Relaxed point defects in InSeS (P21/c)

Each is one defect in a periodic cell, named by the atoms that it adds and removes. Nearby atoms may have rearranged, and its site needn't be the most stable one. Unless it was free, the lattice is the bulk crystal's, which may come from another functional.

One interstitial Li atom (In16LiS16Se16, charge +1), loosely relaxed in r2SCAN+rVV10:
49
Lattice="0.2276 -8.5761 -6.6866 -0.2276 -8.5761 6.6866 -10.5756 0 -6.7206" pbc="T T T"
In -10.203 -8.005 -11.703
S -9.564 -7.219 -9.426
In -10.27 -13.511 -8.465
In -5.291 -9.267 -8.37
In -10.33 -4.982 -8.416
S -6.105 -11.505 -7.303
Se -7.072 -7.782 -6.967
Se -1.632 -7.85 -6.898
Se -3.322 -9.47 -6.466
Se -8.71 -9.418 -6.409
S -4.311 -5.647 -6.164
S -9.927 -14.277 -6.103
S -9.615 -5.655 -6.127
In -5.084 -7.953 -5.074
In -10.484 -7.844 -5.067
In -5.344 -12.19 -5.035
In -5.398 -3.574 -5.014
S -6.192 -1.342 -3.988
S -6.161 -9.977 -3.949
S -0.751 -10.001 -3.891
Se -7.183 -13.703 -3.689
Se -1.751 -13.717 -3.582
Se -7.163 -5.109 -3.644
Se -1.763 -5.026 -3.639
Se -8.763 -3.419 -3.152
Se -8.744 -12.034 -3.068
Se -3.374 -12.036 -3.116
Se -3.419 -3.411 -3.114
S -4.416 -15.772 -2.755
S -9.749 -7.194 -2.765
S -4.389 -7.191 -2.806
In -5.224 -13.509 -1.786
In -5.48 -9.219 -1.664
In -5.192 -4.949 -1.744
In -0.104 -9.265 -1.597
S -6.306 -11.484 -0.627
S -0.873 -2.935 -0.604
S -0.942 -11.565 -0.526
Se -7.281 -7.706 -0.273
Se -1.88 -7.737 -0.278
Se -8.871 -9.41 0.224
Se -3.515 -9.385 0.245
Li -2.122 -13.825 0.396
S -4.456 -5.644 0.539
In -5.292 -7.865 1.62
In -0.197 -3.648 1.69
In -0.082 -12.034 1.781
S -1.031 -9.877 2.762
In -0.253 -9.255 5.046

One interstitial Li atom (In16LiS16Se16, charge -1), relaxed in r2SCAN+rVV10:
49
Lattice="0.2276 -8.5761 -6.6866 -0.2276 -8.5761 6.6866 -10.5756 0 -6.7206" pbc="T T T"
In -10.223 -7.917 -11.737
S -9.68 -7.129 -9.412
In -10.21 -13.584 -8.385
In -5.167 -9.326 -8.366
In -10.275 -4.834 -8.414
S -6.121 -11.51 -7.315
Se -1.525 -7.938 -6.974
Se -7.029 -7.789 -6.981
Se -8.725 -9.372 -6.41
Se -3.25 -9.437 -6.339
S -4.321 -5.654 -6.173
S -9.602 -5.627 -6.113
S -9.914 -14.162 -5.998
In -5.062 -7.935 -5.067
In -10.583 -7.788 -5.069
In -5.473 -3.519 -5.117
In -5.365 -12.304 -5.032
S -6.056 -10.046 -3.974
S -6.173 -1.276 -4.01
Se -6.922 -14.104 -3.869
S -0.701 -9.98 -3.895
Se -7.153 -5.084 -3.67
Se -1.793 -4.944 -3.657
Se -1.687 -13.75 -3.504
Se -3.501 -3.361 -3.208
Se -8.774 -3.444 -3.118
Se -3.367 -12.128 -3.045
Se -9.014 -11.61 -2.978
S -9.738 -7.265 -2.758
S -4.464 -7.198 -2.78
S -4.042 -15.993 -2.687
In -5.195 -13.789 -1.889
In -10.597 -9.62 -1.835
In -5.164 -4.914 -1.761
In -5.451 -9.354 -1.633
In -0.13 -9.254 -1.59
S -6.363 -11.631 -0.76
S -0.899 -11.524 -0.533
S -1.071 -2.999 -0.536
Se -7.274 -7.78 -0.408
Se -1.948 -7.741 -0.373
Se -8.86 -9.377 0.332
Se -3.635 -9.248 0.346
Li -2.099 -14.027 0.477
S -4.235 -5.542 0.466
In -0.228 -3.659 1.716
In -5.484 -7.497 1.763
In -0.235 -11.779 1.856
S -1.377 -9.648 2.737

One interstitial Li atom (In16LiS16Se16, atomic moments summing to 0.6 μB), relaxed in r2SCAN+rVV10:
49
Lattice="0.2276 -8.5761 -6.6866 -0.2276 -8.5761 6.6866 -10.5756 0 -6.7206" pbc="T T T"
In -10.237 -7.963 -11.746
S -9.631 -7.185 -9.435
In -10.254 -13.56 -8.434
In -5.237 -9.296 -8.357
In -10.286 -4.914 -8.424
S -6.121 -11.507 -7.302
Se -1.575 -7.937 -7.006
Se -7.045 -7.781 -6.967
Se -3.292 -9.46 -6.401
Se -8.719 -9.394 -6.424
S -4.318 -5.647 -6.163
S -9.933 -14.221 -6.057
S -9.602 -5.641 -6.122
In -5.058 -7.927 -5.06
In -10.519 -7.823 -5.074
In -5.423 -3.536 -5.059
In -5.369 -12.229 -5.019
S -6.108 -9.985 -3.956
S -6.183 -1.296 -3.997
S -0.741 -9.989 -3.919
Se -7.041 -13.872 -3.763
Se -7.153 -5.092 -3.667
Se -1.775 -4.984 -3.653
Se -1.73 -13.729 -3.553
Se -3.456 -3.389 -3.153
Se -3.369 -12.068 -3.073
Se -8.772 -3.442 -3.128
Se -8.907 -11.804 -3.018
S -9.742 -7.254 -2.752
S -4.412 -7.186 -2.774
S -4.24 -15.858 -2.711
In -5.231 -13.621 -1.831
In -10.666 -9.507 -1.763
In -5.183 -4.928 -1.75
In -5.449 -9.278 -1.634
In -0.134 -9.259 -1.611
S -6.34 -11.538 -0.682
S -0.993 -2.988 -0.573
S -0.898 -11.528 -0.546
Se -7.286 -7.735 -0.335
Se -1.908 -7.725 -0.321
Se -8.851 -9.396 0.303
Se -3.561 -9.304 0.326
Li -2.104 -14.013 0.467
S -4.349 -5.584 0.515
In -5.39 -7.67 1.68
In -0.213 -3.657 1.704
In -0.142 -11.915 1.808
S -1.213 -9.778 2.731
